Relaxed structures: amorphous In38Sn38Zn24 oxide

A learned potential made each cell by melting and quenching, and DFT then relaxed it at 0 K.

A cell of the glass, with its volume free (In14O60Sn15Zn9), relaxed in r2SCAN+rVV10:
98
Lattice="10.7169 0 0 0 10.7169 0 0 0 10.7169" pbc="T T T"
Sn 7.193 10.562 0.11
Sn 6.745 3.148 0.181
Sn 4.918 7.538 0.43
O 0.98 6.069 0.624
O 0.656 8.771 0.672
O 3.03 0.471 0.881
O 8 1.651 0.954
O 2.523 3.178 1.085
Sn 7.746 6.463 1.137
Sn 0.765 4.223 1.224
O 10.681 0.891 1.281
O 3.429 8.62 1.252
O 5.17 2.801 1.493
O 7.297 4.572 1.502
O 3.986 6.075 1.524
O 8.427 9.506 1.684
O 5.913 10.567 1.809
Zn 1.691 1.469 2.015
O 6.309 7.636 2.011
In 2.025 6.983 2.209
Sn 10.549 9.708 2.207
O 9.954 3.726 2.391
In 3.786 4.228 2.405
Sn 3.884 10.177 2.49
In 9.229 1.796 2.793
O 8.823 6.444 2.753
Zn 5.934 1.707 2.977
O 1.63 4.978 2.96
Sn 7.027 9.318 3.177
O 0.372 8.015 3.31
O 2.011 10.042 3.265
O 9.847 0 3.734
O 1.489 2.308 3.703
O 7.399 2.672 3.655
In 7.891 4.69 3.657
O 4.292 0.994 3.774
Zn 5.025 7.03 3.801
O 5.017 9.047 3.815
O 3.093 7.041 4.077
O 4.06 3.944 4.382
O 6.974 0.141 4.524
In 0.367 3.989 4.471
O 6.31 5.828 4.488
In 9.594 7.19 4.62
O 7.943 8.439 4.783
O 9.697 2.427 4.889
In 1.915 8.582 4.886
In 3.082 2.248 5.024
O 9.414 5.168 5.117
Zn 10.701 0.857 5.378
Zn 5.012 10.615 5.365
Zn 7.905 2.036 5.521
Zn 3.442 5.284 5.651
O 0.429 7.56 6.004
O 1.553 1.523 6.309
O 1.569 4.522 6.267
Sn 7.694 9.888 6.316
Zn 6.351 5.424 6.363
O 2.939 9.62 6.39
O 9.702 10.302 6.42
O 4.292 1.366 6.612
O 7.319 3.576 6.62
O 5.719 9.364 6.653
O 3.1 6.93 6.821
O 4.737 4.385 6.992
O 7.242 1.007 7.052
Sn 1.232 6.431 7.469
Sn 2.62 0.547 7.653
In 5.777 2.462 7.696
O 7.853 5.857 7.67
Sn 4.226 8.463 7.653
Sn 8.855 4.161 7.777
O 5.593 6.962 7.767
O 8.311 8.637 7.806
O 10.169 2.568 7.864
O 10.509 5.224 8.227
Sn 1.191 3.534 8.291
In 10.162 9.579 8.282
O 0.818 7.989 8.746
O 2.746 2.27 8.768
O 2.275 5.152 8.812
In 4.332 5.427 8.757
O 1.056 0.053 8.941
Sn 7.276 7.343 8.854
O 3.734 10.07 8.884
O 8.199 3.348 9.533
O 3.715 7.478 9.518
O 5.202 3.655 9.573
O 8.875 10.625 9.683
O 5.973 1.299 9.939
In 9.733 1.742 10.04
O 6.317 8.843 10.115
O 0.362 3.282 10.228
O 6.254 6.214 10.326
O 8.762 7.11 10.292
Zn 10.661 7.209 10.295
In 2.231 9.497 10.267
In 3.916 2.077 10.531

A cell of the glass, with its volume free (In16O64Sn15Zn10), relaxed in r2SCAN+rVV10:
105
Lattice="11.0646 0 0 0 11.0646 0 0 0 11.0646" pbc="T T T"
O 9.676 0.866 0.123
Sn 3.756 1.068 0.335
O 4.535 3.083 0.293
Zn 1.224 4.677 0.276
In 9.439 6.807 0.781
O 1.844 0.636 0.918
Sn 9.476 2.909 0.876
O 5.455 7.969 0.869
O 7.108 10.023 0.976
O 5.915 5.2 1.142
Sn 9.148 10.217 1.162
O 7.446 2.639 1.374
Zn 3.648 8.247 1.471
Sn 3.988 4.564 1.592
O 9.164 4.812 1.717
O 1.685 8.388 1.716
In 6.502 0.808 1.894
O 3.753 10.173 1.965
O 1.987 4.27 2.149
O 8.677 8.384 2.138
O 4.565 1.528 2.319
O 3.594 6.443 2.428
O 10.671 2.469 2.469
In 6.621 8.568 2.522
Sn 1.695 10.347 2.45
O 10.753 10.307 2.563
In 7.04 4.282 2.689
O 8.357 0.228 2.795
O 10.601 6.786 2.794
In 1.54 6.318 2.992
Zn 10.022 1.002 3.431
O 5.037 4.072 3.368
O 2.096 0.962 3.531
O 7.635 6.145 3.502
Zn 9.999 8.579 3.593
In 1.313 2.909 3.726
O 5.969 10.59 3.654
Sn 4.04 0.205 3.777
Sn 9.573 5.308 3.871
O 8.502 3.613 4.136
O 2.777 9.65 4.234
Zn 4.278 6.754 4.252
O 5.759 7.943 4.283
O 0.386 4.811 4.427
O 2.413 6.912 4.837
In 7.665 10.572 4.901
O 8.387 8.652 5.027
O 2.72 3.907 5.078
O 0.006 8.978 5.098
O 9.324 0.785 5.197
Sn 7.22 6.958 5.344
O 4.126 1.413 5.385
Sn 4.667 3.731 5.356
O 0.78 2.012 5.669
O 5.175 5.685 5.719
O 9.118 6.156 5.696
Zn 8.276 2.676 5.756
Sn 1.868 8.732 5.767
O 6.338 2.761 5.874
In 1.602 5.293 6.208
Zn 10.001 7.849 6.35
Sn 10.688 0.739 6.713
O 6.726 11.045 6.671
O 0.867 7.212 6.856
O 1.423 10.49 6.928
In 2.4 1.624 6.952
Sn 5.358 1.366 7.104
O 3.424 8.584 7.103
O 6.738 7.276 7.231
O 9.113 2.142 7.406
O 4.038 3.01 7.367
In 4.626 6.833 7.57
O 9.619 10.459 7.679
O 3.796 0.3 7.855
O 2.961 5.538 7.896
O 0.267 4.842 7.956
O 0.527 1.783 8.267
In 7.948 0.405 8.377
O 9.864 7.701 8.364
Sn 2.68 9.786 8.619
O 6.508 1.855 8.666
In 10.118 3.402 8.749
Zn 7.888 7.833 8.701
Sn 0.549 6.655 8.786
Zn 10.263 9.479 9.164
In 3.597 3.994 9.298
O 7.533 9.684 9.323
O 5.624 4.796 9.398
O 5.169 7.732 9.379
O 1.909 7.961 9.439
O 0.952 10.305 9.674
O 2.74 2.06 9.86
O 8.558 3.428 10.156
In 0.776 1.233 10.318
O 3.701 10.116 10.331
In 6.48 3.018 10.401
O 7.862 6.82 10.44
In 5.756 9.663 10.396
Sn 5.938 6.39 10.625
O 0.075 3.231 10.733
O 0.088 6.183 10.726
O 5.694 0.778 10.934
O 3.036 5.259 10.926
Zn 1.042 8.686 11.009
O 10.103 8.876 11.039

A cell of the glass, with its volume free (In14O60Sn15Zn9), relaxed in r2SCAN+rVV10:
98
Lattice="10.8347 0 0 0 10.8347 0 0 0 10.8347" pbc="T T T"
O 6.03 0.562 0.085
O 0.154 4.905 0.277
O 3.116 9.36 0.541
Zn 2.296 3.306 0.584
O 1.291 7.554 0.643
In 7.004 2.293 0.67
O 9.175 7.005 0.745
Zn 4.136 0.434 0.835
Sn 9.895 3.524 1.198
O 3.147 4.894 1.428
In 7.431 5.933 1.419
O 10.617 9.846 1.425
O 9.083 1.693 1.492
Zn 1.421 5.83 1.465
In 5.163 8.695 1.51
Sn 8.799 8.742 1.714
O 0.86 2.84 1.903
Sn 1.621 9.157 1.929
O 6.969 7.876 2.029
O 8.42 4.298 2.309
O 4.69 10.472 2.493
O 1.865 0.231 2.608
In 10.624 0.888 2.618
O 6.191 2.294 2.567
O 3.996 7.451 2.691
O 6.067 5.117 2.876
Sn 4.144 5.443 3.094
O 8.105 10.123 3.138
O 0.913 5.596 3.296
O 9.763 7.915 3.417
In 6.245 0.424 3.682
O 1.786 8.311 3.7
Sn 7.093 3.566 3.898
In 1.172 3.701 3.966
Zn 2.968 0.549 4.109
O 3.274 3.953 4.083
O 10.362 2.441 4.167
O 10.603 10.59 4.533
Sn 3.631 8.317 4.64
Sn 9.088 9.241 4.726
O 7.468 1.771 4.793
In 0.496 6.893 4.792
O 5.42 9.411 4.811
O 4.578 6.501 5.015
O 4.559 1.182 5.074
O 8.12 4.87 5.088
O 1.972 2.118 5.297
O 5.682 3.878 5.463
O 2.772 9.97 5.571
Sn 0.14 1.311 5.721
Zn 6.512 5.847 5.71
O 7.689 7.654 5.675
Sn 3.916 2.977 5.795
O 0.421 4.998 6.069
O 2.258 7.461 6.145
O 8.078 10.29 6.083
O 10.348 8.274 6.16
Sn 6.515 9.074 6.476
In 7.482 1.447 6.812
O 9.587 2.115 6.84
In 9.26 4.457 6.757
O 3.143 4.502 6.942
In 4.035 10.713 7.049
In 3.879 6.428 7.087
In 1.205 9.166 7.097
O 0.837 0.382 7.324
Zn 8.893 7.612 7.324
O 4.835 8.393 7.317
O 6.018 0 7.659
O 3.678 1.863 7.665
O 5.922 5.878 7.663
O 7.758 3.315 7.873
Sn 1.418 4.666 7.956
O 9.043 6.038 8.273
O 7.391 8.558 8.353
O 10.536 3.876 8.451
O 2.732 9.86 8.583
O 8.262 0.71 8.769
O 1.277 6.465 8.784
In 1.889 1.212 9.005
Sn 9.409 2.327 8.961
Zn 6.835 4.494 9.078
Sn 5.837 7.308 9.115
O 0.355 8.803 9.2
O 3.812 6.919 9.27
Zn 4.186 2.842 9.382
O 2.247 3.469 9.352
Sn 6.971 10.257 9.601
Sn 2.321 8.176 9.802
O 0.002 1.253 9.93
In 10.28 6.528 9.91
O 5.75 3.338 10.184
Zn 10.256 10.236 10.198
O 6.675 6.006 10.337
O 5.614 8.88 10.307
O 8.564 3.422 10.456
O 3.102 1.603 10.698
O 8.485 9.695 10.787

A cell of the glass, with its volume free (In16O64Sn15Zn10), relaxed in r2SCAN+rVV10:
105
Lattice="10.9268 0 0 0 10.9268 0 0 0 10.9268" pbc="T T T"
In 6.225 0.222 0.231
O 3.398 7.135 0.233
O 8.929 7.172 0.209
O 2.56 1.279 0.324
O 0.962 4.422 0.464
O 10.713 1.686 0.625
O 10.562 9.884 0.612
O 3.787 4.48 0.703
Sn 10.181 5.64 0.672
Sn 5.101 6.043 0.745
O 7.988 1.35 0.817
Zn 3.693 9.072 0.789
O 0.775 7.063 1.054
O 6.704 4.889 1.198
O 5.317 1.928 1.396
O 5.964 7.811 1.379
Sn 7.897 8.248 1.489
Zn 7.018 2.957 1.65
In 2.347 5.724 1.713
Sn 9.567 0.433 1.779
O 5.115 10.239 1.838
In 1.469 1.797 1.954
In 0.737 8.895 2.151
O 2.758 8.996 2.603
O 8.718 9.724 2.609
O 9.791 5.333 2.718
O 4.2 6.411 2.671
O 0.481 0.006 2.86
Sn 4.634 0.846 3.058
Zn 7.599 5.42 3.07
In 4.894 8.403 3.141
O 7.957 7.37 3.26
O 0.605 2.902 3.444
O 7.679 3.42 3.388
O 2.888 1.599 3.507
Zn 9.633 3.42 3.534
O 9.332 1.334 3.6
O 1.59 5.373 3.716
O 10.68 7.972 3.824
O 4.087 3.951 4.074
O 5.831 1.588 4.4
O 4.486 10.167 4.44
Sn 10.768 6.049 4.515
Sn 8.893 8.774 4.508
Sn 2.212 3.526 4.577
Zn 2.633 9.276 4.603
Zn 5.949 3.532 4.685
O 6.425 5.428 4.692
In 4.197 5.923 4.781
In 0.132 0.808 4.899
O 7.419 10.11 4.941
In 7.767 1.333 4.974
O 5.75 7.913 4.976
O 2.954 7.51 5.191
O 9.835 4.398 5.35
O 1.702 10.476 5.731
O 10.008 9.924 5.838
O 1.402 2.252 5.893
O 8.614 7.311 5.89
Sn 5.763 9.706 6.032
O 2.618 4.75 6.216
O 9.456 1.627 6.321
O 7.155 3.044 6.325
Sn 6.764 6.567 6.323
O 0.308 6.686 6.38
In 2.884 1.136 6.724
Zn 2.22 6.741 6.804
O 4.443 2.554 6.922
O 5.016 5.707 6.88
Sn 9.059 3.549 7.068
O 6.925 0.332 7.207
Zn 1.018 9.424 7.192
O 4.341 10.574 7.154
O 6.103 8.235 7.402
In 8.968 10.729 7.505
Sn 3.86 4.372 7.818
O 8.17 5.471 7.768
In 9.758 7.084 7.817
Sn 6.157 2.096 7.96
O 2.664 8.309 8.001
O 2.021 0.23 8.406
O 8.502 8.75 8.428
O 10.54 3.326 8.457
O 2.448 5.71 8.683
O 0.135 8.607 8.694
O 7.922 2.777 8.794
Sn 3.533 9.872 8.85
O 2.647 3.116 8.987
O 5.413 3.812 9.115
O 9.881 0.401 9.262
Sn 1.065 4.34 9.333
In 6.655 8.329 9.387
O 10.829 6.046 9.513
O 5.249 1.187 9.559
In 7.347 4.748 9.761
In 1.671 7.489 9.816
O 6.109 6.416 9.9
Zn 9.594 9.282 9.983
Zn 9.358 2.271 10.12
O 5.013 9.467 10.083
In 0.908 0.305 10.196
O 2.239 9.52 10.483
In 4.042 2.658 10.643
O 9.016 4.164 10.876
O 7.638 9.573 10.885

A cell of the glass, with its volume free (In14O60Sn15Zn9), relaxed in r2SCAN+rVV10:
98
Lattice="10.8484 0 0 0 10.8484 0 0 0 10.8484" pbc="T T T"
O 7.34 0.824 0.059
Zn 1.337 2.418 0.103
O 0.148 4.055 0.163
Zn 7.422 5.681 0.181
O 9.038 6.607 0.544
O 4.08 1.146 0.607
O 2.897 3.716 0.663
O 3.398 7.071 0.696
O 6.857 8.779 0.651
O 9.795 9.486 0.666
Sn 5.872 10.584 0.817
O 1.082 0.939 1.245
O 5.593 3.398 1.203
In 7.518 2.45 1.336
O 0.738 6.599 1.263
Sn 2.739 10.682 1.432
O 4.384 9.506 1.663
Zn 10.137 5.186 1.842
In 5.31 7.628 1.839
O 6.527 5.969 1.889
In 8.461 8.175 2.005
O 1.463 9.27 2.063
O 9.222 1.347 2.154
Sn 10.562 10.632 2.207
Sn 2.18 7.459 2.393
O 8.567 3.862 2.484
O 6.151 1.041 2.554
In 4.252 2.643 2.71
O 0.291 3.928 3.062
O 3.153 0.755 3.186
O 6.732 8.64 3.18
O 9.046 6.501 3.279
O 3.898 7.273 3.439
O 9.819 9.162 3.388
Sn 7.459 5.228 3.507
Sn 9.927 2.483 3.734
O 3.34 4.21 3.781
O 0.203 0.76 3.935
O 6.158 3.458 3.971
O 1.329 6.684 4.007
Zn 10.393 7.389 4.39
Sn 6.468 1.302 4.525
Zn 4.391 5.6 4.519
In 1.482 4.527 4.655
O 6.177 6.341 4.795
O 8.468 1.606 4.901
O 1.873 9.303 4.901
Sn 6.256 8.463 5.029
O 4.493 1.594 5.051
Sn 3.255 10.817 5.092
O 8.363 4.548 5.185
Zn 2.825 7.749 5.379
In 0.061 10.242 5.501
O 6.801 10.402 5.539
O 0.001 3.037 5.599
O 4.439 9.141 5.574
Zn 6.682 3.991 5.827
O 9.836 8.426 6
O 0.48 5.767 6.168
O 1.784 0.613 6.253
O 3.407 6.2 6.317
O 6.518 2.085 6.507
O 2.507 3.462 6.686
In 9.728 4.575 6.678
Sn 8.296 1.249 6.957
In 4.424 2.567 7.012
O 6.808 8.041 6.98
O 10.214 0.707 7.085
Sn 1.01 2.112 7.258
O 5.606 4.466 7.284
O 4.143 0.403 7.458
Sn 8.734 7.784 7.487
In 1.843 5.388 7.679
In 5.68 9.814 7.765
O 8.567 3.082 7.896
O 8.597 5.871 7.982
In 4.845 6.258 7.975
O 0.247 3.804 8.242
O 7.656 10.65 8.156
O 4.423 8.15 8.429
Zn 7.154 4.358 8.583
O 9.473 8.72 9.018
O 1.965 1.833 9.09
O 4.781 2.433 9.111
O 3.357 5.099 9.158
O 1.092 6.663 9.27
Sn 3.611 0.694 9.424
Sn 9.732 3.264 9.676
O 5.907 5.417 9.799
O 5.174 10.262 9.776
O 10.089 1.381 9.877
In 8.847 10.586 9.929
Zn 3.544 8.433 10.074
O 2.49 10.026 10.287
O 7.995 3.822 10.449
Sn 4.592 3.91 10.413
In 10.569 7.687 10.47
In 1.909 5.434 10.791

A cell of the glass, with its volume free (In16O64Sn15Zn10), relaxed in r2SCAN+rVV10:
105
Lattice="11.0088 0 0 0 11.0088 0 0 0 11.0088" pbc="T T T"
In 5.964 0.45 0.002
O 9.749 9.818 0.332
O 2.557 2.243 0.595
O 4.321 5.114 0.69
Zn 2.427 5.885 0.657
O 4.1 10.832 0.668
O 7.171 5.173 0.966
O 5.713 2.412 1.074
Sn 0.811 3.154 1.129
In 9.524 0.771 1.334
Sn 5.678 6.643 1.31
O 7.488 7.805 1.258
O 1.157 7.122 1.374
In 8.933 6.16 1.483
O 7.377 0.115 1.635
O 8.462 2.684 1.599
In 0.225 9.011 1.73
O 4.58 8.194 1.896
In 3.973 3.258 2.004
O 10.524 4.746 2.039
Zn 3.437 9.727 2.028
O 2.077 4.486 2.307
Zn 7.921 9.377 2.31
O 0.02 1.918 2.527
In 6.871 1.804 2.848
O 10.041 7.378 2.853
O 1.684 9.875 2.864
O 9.712 10.249 2.896
Sn 0.805 6.114 3.096
O 5.653 6.285 3.27
In 9.634 3.458 3.495
O 5.597 3.312 3.588
O 3.143 2 3.665
O 8.252 5.104 3.683
Zn 5.307 8.298 3.686
O 4.234 10.204 3.851
Zn 1.278 1.642 4.039
O 2.2 7.24 4.003
O 7.322 8.655 4.062
O 8.534 1.921 4.296
Sn 6.305 4.912 4.503
In 8.775 7.08 4.546
O 6.239 0.859 4.704
O 0.353 3.251 4.751
In 2.431 9.419 4.77
Sn 4.271 0.99 4.949
In 10.078 10.512 4.902
O 10.831 6.044 5.062
Zn 6.801 10.082 5.228
O 0.974 0.127 5.333
O 4.716 7.988 5.5
In 3.233 6.515 5.625
O 4.702 5.069 5.697
O 9.873 8.544 5.689
O 7.272 6.21 5.825
O 8.427 10.889 6.064
Sn 7.941 1.948 6.229
Sn 0.063 4.366 6.348
O 3.421 10.695 6.288
O 9.144 3.692 6.41
O 1.971 5.09 6.534
O 4.183 2.167 6.608
Zn 3.429 3.853 6.556
O 1.95 8.148 6.55
O 6.667 3.433 6.83
Sn 0.065 7.516 6.823
Sn 6.044 7.418 6.916
O 6.385 9.38 7.103
Zn 1.865 0.157 7.371
O 6.378 0.86 7.413
O 10.166 5.907 7.582
In 7.991 4.845 7.848
Zn 4.765 10.583 7.826
O 4.384 6.819 7.869
O 8.858 1.379 8.016
Sn 7.848 10.587 8.143
O 0.103 10.774 8.149
O 0.387 3.62 8.193
Sn 5.498 2.518 8.342
O 7.329 6.776 8.324
O 3.858 3.91 8.617
In 2.749 8.033 8.701
O 9.059 9.052 8.652
O 0.583 7.844 8.802
O 3.166 9.986 8.827
O 1.853 1.527 8.918
In 10.656 1.798 8.873
Zn 2.112 3.467 9.223
O 4.54 1.075 9.373
O 6.226 4.295 9.355
In 10.595 5.46 9.635
Sn 4.639 5.577 9.562
Sn 10.788 9.506 9.643
O 8.907 4.156 9.688
O 7.049 1.873 9.831
O 2.796 6.366 9.834
O 6.834 9.962 9.788
In 7.681 7.978 10.07
Sn 2.772 0.452 10.365
O 5.647 7.13 10.365
O 1.115 4.48 10.641
O 9.542 6.929 10.634
O 10.655 1.884 10.931
O 1.347 10.007 10.875
Sn 7.388 3.463 10.976
